Relaxed structures: I4/mmm In(001) on R-3m Y2C(10-14)

5 cells of In(001) on 2 of Y2C(10-14), with [2-10] along [1-210]; the film is strained by −0.1% and −2.4% in the plane and +2.9% along its normal. The learned potential PET-MAD placed the film on the substrate, for up to three pairs of terminations. DFT then relaxed up to 6 Å on each side of the interface, with the rest of the substrate held and the rest of the film rigid, and the same atoms of each slab alone.

The interface (10 C, 25 In and 20 Y atoms), relaxed in r2SCAN+rVV10:
55
Lattice="7.2204 0 0 0 7.3896 0 0 0 35.84" pbc="T T F"
Y 1.801 6.113 6.63
Y 5.411 6.113 6.63
C 3.606 0.276 6.876
C 7.216 0.276 6.876
Y 1.805 1.993 6.858
Y 5.416 1.993 6.858
Y 0 0.418 9.272
Y 3.61 0.418 9.272
C 1.802 2.117 9.29
C 5.412 2.117 9.29
Y -0.001 3.819 9.375
Y 3.61 3.819 9.375
Y 1.805 2.161 11.771
Y 5.415 2.161 11.771
C 0 3.862 11.871
C 3.61 3.862 11.871
Y 1.805 5.563 11.971
Y 5.415 5.563 11.971
Y 0 3.909 14.326
Y 3.615 3.911 14.328
C 1.806 5.619 14.424
C 5.414 5.616 14.453
Y 0.001 7.33 14.526
Y 3.614 7.332 14.52
C 0.011 0.08 16.912
C 3.622 0.09 16.905
Y 1.819 5.672 16.854
Y 5.423 5.734 16.924
Y 1.806 1.685 17.203
Y 5.419 1.663 17.167
In 3.779 3.888 18.93
In 7.06 3.888 18.903
In 0.213 7.025 19.208
In 3.413 7.062 19.221
In 1.796 2.215 20.46
In 5.423 5.837 21.085
In 4.185 1.125 22.093
In 6.617 3.215 22.098
In 2.746 4.577 22.159
In 0.787 7.326 22.295
In 6.041 0.696 24.711
In 1.708 2.174 24.711
In 4.596 3.651 24.711
In 0.264 5.129 24.711
In 3.152 6.607 24.711
In 3.875 1.427 27.097
In 6.763 2.905 27.097
In 2.431 4.383 27.097
In 5.319 5.861 27.097
In 0.987 7.339 27.097
In 6.042 0.694 29.498
In 1.71 2.172 29.498
In 4.598 3.65 29.498
In 0.265 5.128 29.498
In 3.154 6.605 29.498

The slab of R-3m Y2C(10-14) alone (10 C and 20 Y atoms), relaxed in r2SCAN+rVV10:
30
Lattice="7.2204 0 0 0 7.3896 0 0 0 24" pbc="T T F"
Y 1.801 6.113 6.762
Y 5.411 6.113 6.762
C 3.606 0.276 7.008
C 7.216 0.276 7.008
Y 1.805 1.993 6.989
Y 5.416 1.993 6.989
Y 0 0.418 9.404
Y 3.61 0.418 9.404
C 1.802 2.117 9.421
C 5.412 2.117 9.421
Y -0.001 3.819 9.506
Y 3.61 3.819 9.506
Y 1.805 2.161 11.903
Y 5.415 2.161 11.903
C 0 3.862 12.002
C 3.61 3.862 12.002
Y 1.805 5.563 12.102
Y 5.415 5.563 12.102
Y 0 3.944 14.505
Y 3.61 3.944 14.505
C 1.805 5.668 14.588
C 5.415 5.668 14.588
Y 0.001 7.385 14.592
Y 3.611 7.385 14.592
C 0 0.148 16.966
C 3.611 0.148 16.966
Y 1.806 5.836 17.011
Y 5.416 5.836 17.011
Y 1.806 1.72 17.199
Y 5.416 1.72 17.199

The strained slab of I4/mmm In(001) alone (25 In atoms), relaxed in r2SCAN+rVV10:
25
Lattice="7.2204 0 0 0 7.3896 0 0 0 23.04" pbc="T T F"
In 6.072 0.661 6.392
In 1.74 2.139 6.392
In 4.628 3.617 6.392
In 0.295 5.095 6.392
In 3.184 6.572 6.392
In 3.906 1.399 8.896
In 6.794 2.877 8.896
In 2.462 4.355 8.896
In 5.35 5.833 8.896
In 1.018 7.311 8.896
In 6.072 0.662 11.519
In 1.739 2.14 11.519
In 4.628 3.618 11.519
In 0.295 5.096 11.519
In 3.183 6.574 11.519
In 3.906 1.394 13.905
In 6.794 2.872 13.905
In 2.462 4.35 13.905
In 5.35 5.828 13.905
In 1.018 7.306 13.905
In 6.073 0.66 16.306
In 1.741 2.138 16.306
In 4.629 3.616 16.306
In 0.296 5.094 16.306
In 3.185 6.572 16.306
